Relaxed structures from a DFT study of these cases:
- a 2-atom Cu cluster on α-cristobalite SiO2(101) with 4.9 Si-H per nm²
- a single Cu adatom on α-cristobalite SiO2(101) with 4.9 Si-H per nm²
- a 3-atom Cu cluster on α-cristobalite SiO2(101) with 4.9 Si-H per nm²
- a 4-atom Cu cluster on α-cristobalite SiO2(101) with 4.9 Si-H per nm²
- a 5-atom Cu cluster on α-cristobalite SiO2(101) with 4.9 Si-H per nm²
- a 6-atom Cu cluster on α-cristobalite SiO2(101) with 4.9 Si-H per nm²

They can include metastable forms and reference structures, such as a clean host or a free molecule. Learned potentials proposed many of the starting structures, and made any amorphous part.

A slab (Cu6H16O56Si32), relaxed in PBEsol with the first 40 atoms held:
110
Lattice="12.8567 0 0 -2.0524 12.6918 0 0 0 26.7" pbc="T T F"
H 7.08 2.814 2
H 3.353 5.987 2
H -0.375 9.16 2
H 8.755 12.333 2
H 1.73 0.184 2.474
H 10.859 3.357 2.474
H 7.132 6.53 2.474
H 3.405 9.703 2.474
O 5.86 1.102 3.332
O 2.133 4.275 3.332
O 11.262 7.448 3.332
O 7.535 10.621 3.332
Si 6.589 2.542 3.355
Si 2.862 5.715 3.355
Si -0.866 8.888 3.355
Si 8.264 12.061 3.355
Si 2.254 0.294 3.843
O 9.267 0.518 3.774
Si 11.383 3.467 3.843
O 5.539 3.691 3.774
Si 7.656 6.64 3.843
O 1.812 6.864 3.774
Si 3.929 9.813 3.843
O 10.941 10.037 3.774
O 0 2.816 3.898
O 9.129 5.989 3.898
O 5.402 9.162 3.898
O 1.675 12.335 3.898
Si 5.232 0.017 4.345
O 2.383 1.84 4.29
Si 1.505 3.19 4.345
O 11.512 5.013 4.29
Si 10.634 6.363 4.345
O 7.785 8.186 4.29
Si 6.907 9.536 4.345
O 4.058 11.359 4.29
O 7.806 2.578 4.414
O 4.078 5.75 4.414
O 0.351 8.923 4.414
O 9.48 12.096 4.414
Si 9.106 1.719 4.859
O 10.414 2.676 4.881
Si 5.38 4.886 4.854
O 6.682 5.851 4.881
Si 1.652 8.065 4.859
O 2.961 9.019 4.881
Si 10.782 11.24 4.854
O -0.767 12.194 4.882
O 5.26 0.645 5.845
O 1.541 3.816 5.845
O 10.663 6.983 5.851
O 6.934 10.14 5.858
O 5.196 4.228 6.32
O 8.903 1.14 6.359
O 1.435 7.494 6.36
O 10.575 10.659 6.352
Si 4.685 0.397 7.339
O 0.164 2.143 7.327
Si 0.953 3.561 7.333
Si 10.091 6.738 7.346
O 9.284 5.333 7.36
O 5.562 8.532 7.436
Si 6.36 9.936 7.359
O 1.888 11.649 7.355
O 3.631 1.561 7.735
O -0.078 4.751 7.718
O 9.079 7.951 7.735
O 5.353 11.145 7.73
Si 5.762 4.447 7.826
Si -1.67 10.844 7.844
Si 9.5 1.32 7.861
Si 2.028 7.656 7.865
O -0.214 10.147 7.95
O 10.955 0.616 7.972
O 7.238 3.791 7.997
O 3.488 6.963 7.955
O 5.907 6.035 8.103
O 9.678 2.883 8.268
O 2.201 9.207 8.306
O -1.512 12.4 8.271
O 5.879 0.454 8.438
Si 12.47 1.041 8.387
Si 8.749 4.21 8.409
Si 5.004 7.346 8.393
Si 1.296 10.555 8.401
O 2.127 3.576 8.451
O 11.273 6.756 8.454
O 7.566 9.973 8.456
Si 8.893 9.125 8.843
O 8.495 0.598 8.905
Si 3.464 2.737 8.859
O 4.748 3.728 8.85
Si -0.252 5.905 8.857
O 1.027 6.905 8.893
O 10.185 10.101 8.881
Si 5.152 12.304 8.862
H 12.538 1.564 9.772
H 8.98 4.737 9.829
H 1.335 11.08 9.786
H 4.988 7.838 9.851
H 3.307 2.18 10.218
H -0.425 5.329 10.207
H 4.969 11.727 10.211
Cu 7.947 7.474 10.443
H 8.897 8.774 10.364
Cu 7.646 5.169 10.788
Cu 5.775 6.681 10.833
Cu 7.353 3.062 11.744
Cu 3.821 5.949 11.867
Cu 5.688 4.623 11.974

A slab (Cu6H16O56Si32), relaxed in rev-vdW-DF2 with the first 40 atoms held:
110
Lattice="12.8567 0 0 -2.0524 12.6918 0 0 0 26.7" pbc="T T F"
H 7.08 2.814 2
H 3.353 5.987 2
H -0.375 9.16 2
H 8.755 12.333 2
H 1.73 0.184 2.474
H 10.859 3.357 2.474
H 7.132 6.53 2.474
H 3.405 9.703 2.474
O 5.86 1.102 3.332
O 2.133 4.275 3.332
O 11.262 7.448 3.332
O 7.535 10.621 3.332
Si 6.589 2.542 3.355
Si 2.862 5.715 3.355
Si -0.866 8.888 3.355
Si 8.264 12.061 3.355
Si 2.254 0.294 3.843
O 9.267 0.518 3.774
Si 11.383 3.467 3.843
O 5.539 3.691 3.774
Si 7.656 6.64 3.843
O 1.812 6.864 3.774
Si 3.929 9.813 3.843
O 10.941 10.037 3.774
O 0 2.816 3.898
O 9.129 5.989 3.898
O 5.402 9.162 3.898
O 1.675 12.335 3.898
Si 5.232 0.017 4.345
O 2.383 1.84 4.29
Si 1.505 3.19 4.345
O 11.512 5.013 4.29
Si 10.634 6.363 4.345
O 7.785 8.186 4.29
Si 6.907 9.536 4.345
O 4.058 11.359 4.29
O 7.806 2.578 4.414
O 4.078 5.75 4.414
O 0.351 8.923 4.414
O 9.48 12.096 4.414
Si 9.104 1.715 4.865
O 10.414 2.675 4.891
Si 5.377 4.885 4.861
O 6.685 5.849 4.891
Si 1.649 8.061 4.864
O 2.962 9.017 4.892
Si 10.781 11.237 4.859
O -0.766 12.194 4.892
O 5.266 0.654 5.844
O 1.546 3.828 5.844
O 10.656 6.992 5.853
O 6.943 10.161 5.854
O 5.169 4.237 6.33
O 8.897 1.107 6.356
O 1.413 7.469 6.357
O 10.576 10.634 6.353
Si 4.696 0.379 7.339
O 0.193 2.115 7.309
Si 0.962 3.549 7.332
Si 6.363 9.904 7.348
O 1.926 11.61 7.339
O 9.33 5.29 7.365
Si 10.102 6.719 7.354
O 5.615 8.464 7.368
O -0.092 4.718 7.736
O 3.616 1.519 7.751
Si 5.782 4.407 7.828
Si 2.051 7.605 7.848
O 9.057 7.898 7.781
Si -1.638 10.81 7.838
O 5.318 11.075 7.755
O 10.986 0.56 7.936
Si 9.521 1.262 7.853
O 7.257 3.728 7.927
O 3.515 6.902 7.877
O -0.182 10.103 7.925
O 5.952 5.986 8.178
O 9.708 2.826 8.267
Si 5.022 7.306 8.349
O 2.243 9.159 8.293
O -1.467 12.37 8.259
O 5.895 0.438 8.439
Si 12.497 1.005 8.366
O 2.143 3.57 8.45
Si 8.762 4.149 8.385
Si 1.333 10.509 8.384
O 11.299 6.763 8.453
O 7.568 9.949 8.455
Si 8.904 9.115 8.848
O 8.526 0.523 8.9
Si 3.468 2.708 8.871
O 4.779 3.671 8.86
Si -0.242 5.885 8.871
O 1.069 6.852 8.898
O 10.211 10.074 8.882
Si 5.153 12.261 8.874
H 12.542 1.531 9.746
H 8.8 4.663 9.799
H 5.023 7.788 9.778
H 1.366 11.035 9.765
H 3.293 2.158 10.226
H -0.431 5.321 10.219
H 4.959 11.703 10.224
H 8.839 8.706 10.315
Cu 7.867 7.384 10.705
Cu 5.671 6.626 11.13
Cu 7.534 5.103 11.19
Cu 3.571 5.838 11.836
Cu 7.158 2.901 11.945
Cu 5.408 4.428 12.037

A slab (Cu6H16O56Si32), relaxed in PBEsol with the first 40 atoms held:
110
Lattice="12.8567 0 0 -2.0524 12.6918 0 0 0 26.7" pbc="T T F"
H 7.08 2.814 2
H 3.353 5.987 2
H -0.375 9.16 2
H 8.755 12.333 2
H 1.73 0.184 2.474
H 10.859 3.357 2.474
H 7.132 6.53 2.474
H 3.405 9.703 2.474
O 5.86 1.102 3.332
O 2.133 4.275 3.332
O 11.262 7.448 3.332
O 7.535 10.621 3.332
Si 6.589 2.542 3.355
Si 2.862 5.715 3.355
Si -0.866 8.888 3.355
Si 8.264 12.061 3.355
Si 2.254 0.294 3.843
O 9.267 0.518 3.774
Si 11.383 3.467 3.843
O 5.539 3.691 3.774
Si 7.656 6.64 3.843
O 1.812 6.864 3.774
Si 3.929 9.813 3.843
O 10.941 10.037 3.774
O 0 2.816 3.898
O 9.129 5.989 3.898
O 5.402 9.162 3.898
O 1.675 12.335 3.898
Si 5.232 0.017 4.345
O 2.383 1.84 4.29
Si 1.505 3.19 4.345
O 11.512 5.013 4.29
Si 10.634 6.363 4.345
O 7.785 8.186 4.29
Si 6.907 9.536 4.345
O 4.058 11.359 4.29
O 7.806 2.578 4.414
O 4.078 5.75 4.414
O 0.351 8.923 4.414
O 9.48 12.096 4.414
Si 9.108 1.714 4.847
O 10.407 2.679 4.885
Si 5.378 4.894 4.857
O 6.689 5.845 4.883
Si 1.65 8.063 4.862
O 2.959 9.02 4.88
Si 10.783 11.241 4.867
O -0.763 12.192 4.877
O 1.5 3.817 5.831
O 6.94 10.152 5.85
O 5.255 0.643 5.85
O 10.718 6.98 5.854
O 8.904 1.052 6.312
O 5.171 4.323 6.365
O 1.438 7.484 6.358
O 10.584 10.715 6.386
Si 0.941 3.607 7.333
O 9.247 5.399 7.298
Si 6.365 9.912 7.345
Si 4.712 0.379 7.353
Si 10.137 6.767 7.352
O 5.561 8.503 7.363
O 1.9 11.645 7.387
O 0.246 2.158 7.473
O -0.054 4.827 7.683
O 9.149 7.996 7.715
O 5.352 11.116 7.737
Si 9.534 1.263 7.789
O 3.664 1.555 7.773
O 11.013 0.654 7.937
Si 5.767 4.516 7.862
Si 2.003 7.634 7.875
Si -1.684 10.918 7.894
O 9.651 2.876 8.044
O 7.228 3.824 7.975
O 3.479 6.962 7.976
O -0.236 10.19 7.99
O 2.271 3.751 8.287
Si 8.76 4.218 8.272
O 5.914 6.065 8.303
O 2.17 9.192 8.31
O -1.49 12.461 8.346
O 5.915 0.452 8.438
Si 4.981 7.401 8.408
O 7.552 9.93 8.449
Si 1.285 10.55 8.428
O 11.245 6.68 8.534
Si 12.47 1.095 8.578
Si 3.495 2.805 8.782
O 8.533 0.593 8.87
O 4.819 3.719 8.914
O 1.009 6.889 8.903
Si 8.914 9.134 8.86
O 10.156 10.174 8.918
Si 5.19 12.292 8.854
Si -0.258 5.849 8.967
H 8.974 4.598 9.751
H 5.037 7.917 9.796
H 1.361 11.068 9.814
Cu 10.428 3.632 10.022
H 3.2 2.308 10.22
H 8.743 8.536 10.201
H 5.02 11.744 10.216
H 12.143 0.64 10.26
Cu 12.276 2.162 10.534
Cu 1.662 3.009 10.48
Cu -0.315 4.432 10.736
H -0.321 6.004 10.658
Cu 11.043 3.268 12.268
Cu 0.503 3.023 12.52

A slab (Cu6H16O56Si32), relaxed in rev-vdW-DF2 with the first 40 atoms held:
110
Lattice="12.8567 0 0 -2.0524 12.6918 0 0 0 26.7" pbc="T T F"
H 7.08 2.814 2
H 3.353 5.987 2
H -0.375 9.16 2
H 8.755 12.333 2
H 1.73 0.184 2.474
H 10.859 3.357 2.474
H 7.132 6.53 2.474
H 3.405 9.703 2.474
O 5.86 1.102 3.332
O 2.133 4.275 3.332
O 11.262 7.448 3.332
O 7.535 10.621 3.332
Si 6.589 2.542 3.355
Si 2.862 5.715 3.355
Si -0.866 8.888 3.355
Si 8.264 12.061 3.355
Si 2.254 0.294 3.843
O 9.267 0.518 3.774
Si 11.383 3.467 3.843
O 5.539 3.691 3.774
Si 7.656 6.64 3.843
O 1.812 6.864 3.774
Si 3.929 9.813 3.843
O 10.941 10.037 3.774
O 0 2.816 3.898
O 9.129 5.989 3.898
O 5.402 9.162 3.898
O 1.675 12.335 3.898
Si 5.232 0.017 4.345
O 2.383 1.84 4.29
Si 1.505 3.19 4.345
O 11.512 5.013 4.29
Si 10.634 6.363 4.345
O 7.785 8.186 4.29
Si 6.907 9.536 4.345
O 4.058 11.359 4.29
O 7.806 2.578 4.414
O 4.078 5.75 4.414
O 0.351 8.923 4.414
O 9.48 12.096 4.414
Si 9.106 1.71 4.854
O 10.409 2.678 4.894
Si 5.375 4.891 4.86
O 6.69 5.843 4.893
Si 1.649 8.06 4.869
O 2.961 9.019 4.89
Si 10.781 11.238 4.873
O -0.762 12.192 4.887
O 5.267 0.655 5.848
O 1.491 3.82 5.836
O 6.944 10.166 5.848
O 10.723 6.997 5.852
O 8.899 1.032 6.315
O 5.141 4.305 6.36
O 1.435 7.463 6.361
O 10.576 10.687 6.386
Si 4.708 0.375 7.345
Si 0.947 3.596 7.347
O 9.279 5.371 7.273
Si 10.134 6.763 7.346
O 5.583 8.485 7.347
Si 6.365 9.912 7.342
O 1.907 11.629 7.358
O 0.253 2.142 7.493
O -0.065 4.804 7.724
O 9.117 7.97 7.722
O 5.332 11.102 7.742
Si 9.54 1.238 7.792
O 3.647 1.544 7.76
Si 5.777 4.485 7.844
O 11.019 0.617 7.935
O 7.238 3.778 7.895
Si 2.027 7.613 7.871
Si -1.67 10.878 7.89
O 9.67 2.853 8.047
O 3.504 6.929 7.957
O -0.217 10.145 7.966
Si 8.761 4.19 8.238
O 2.277 3.742 8.302
O 5.95 6.037 8.284
O 2.208 9.176 8.294
O -1.465 12.426 8.333
O 5.903 0.447 8.447
Si 5.009 7.373 8.392
Si 1.304 10.528 8.405
O 11.246 6.693 8.533
O 7.554 9.94 8.452
Si 12.48 1.053 8.582
Si 3.501 2.791 8.785
O 8.532 0.574 8.877
O 4.839 3.694 8.912
O 1.032 6.878 8.914
Si 8.905 9.119 8.868
O 10.173 10.134 8.922
Si 5.178 12.281 8.865
Si -0.257 5.865 8.981
H 8.914 4.585 9.702
H 5.06 7.888 9.777
H 1.369 11.054 9.786
Cu 10.392 3.566 10.114
H 3.234 2.277 10.204
H 8.723 8.523 10.205
H 5.008 11.73 10.221
H 12.153 0.57 10.255
Cu 12.282 2.1 10.576
Cu 1.682 2.978 10.613
H -0.36 5.992 10.633
Cu -0.324 4.395 10.778
Cu 11.005 3.179 12.366
Cu 0.482 2.973 12.645
